Relaxed surfaces of AgRhS2 (R-3m)

Miller indices refer to the conventional cell with roughly a = 3.5 Å, c = 21.4 Å. A slab's termination, or an adsorbate's site, needn't be the most stable one. Unless it was free, the lattice is the bulk crystal's, which may come from another functional.

A (01-12) slab (5 Ag, 5 Rh and 10 S atoms), relaxed in r2SCAN+rVV10:
20
Lattice="3.5103 0 0 0 7.4243 0 0 0 27.3881" pbc="T T F"
S 0 3.475 7.347
Rh 1.755 2.094 7.954
Ag 0 5.642 8.253
S 0 0.578 8.474
S 1.755 2.65 10.129
Ag 1.755 4.994 10.566
Rh 0 1.255 10.754
S 1.755 7.223 11.408
S 0 1.836 13.053
Rh 1.755 0.393 13.694
Ag 0 4.105 13.694
S 0 6.374 14.335
S 1.755 0.987 15.98
Rh 0 6.955 16.635
Ag 1.755 3.215 16.822
S 1.755 5.56 17.259
S 0 0.208 18.914
Ag 0 2.567 19.135
Rh 1.755 6.115 19.434
S 0 4.735 20.041

A (01-15) slab (12 Ag, 12 Rh and 24 S atoms), relaxed in r2SCAN+rVV10:
48
Lattice="7.0205 0 0 1.7551 8.7569 0 0 0 29.2768" pbc="T T F"
S 3.503 5.02 8.442
S 7.04 5.035 8.412
S 3.517 1.886 8.503
S 7.021 1.884 8.45
Rh 5.248 3.504 8.543
Rh 1.78 3.503 8.552
Ag 1.752 8.178 8.55
Ag 3.619 6.752 10.038
Ag 6.903 6.763 10.003
S 1.754 3.285 10.765
S 5.269 3.279 10.76
Rh 3.512 1.771 10.897
Rh 7.022 1.771 10.881
S 1.775 0.162 11.062
S 5.246 0.159 11.057
Ag 1.708 5.348 11.979
Ag 5.308 5.308 12.035
S 7.019 1.573 13.244
S 3.512 1.572 13.277
Rh 1.755 0.003 13.399
Rh 5.266 0.001 13.396
S 1.756 7.175 13.511
S 5.265 7.177 13.521
Ag 6.992 3.509 14.585
Ag 3.539 3.452 14.692
S 3.51 8.543 15.766
S 7.021 8.54 15.756
Rh 1.756 6.958 15.877
Rh 5.264 6.959 15.88
S 3.512 5.388 16.032
S 7.019 5.389 16
Ag 5.222 1.652 17.242
Ag 1.802 1.613 17.298
S 1.735 6.798 18.215
S 5.285 6.801 18.219
Rh 3.509 5.19 18.395
Rh 7.019 5.189 18.38
S 1.756 3.675 18.512
S 5.262 3.681 18.517
Ag 6.912 0.208 19.239
Ag 3.628 0.197 19.273
Rh 1.73 3.457 20.724
Rh 5.282 3.456 20.734
Ag 3.513 7.539 20.726
S 7.027 1.941 20.834
S 3.51 5.076 20.826
S 7.013 5.075 20.774
S 3.491 1.926 20.864
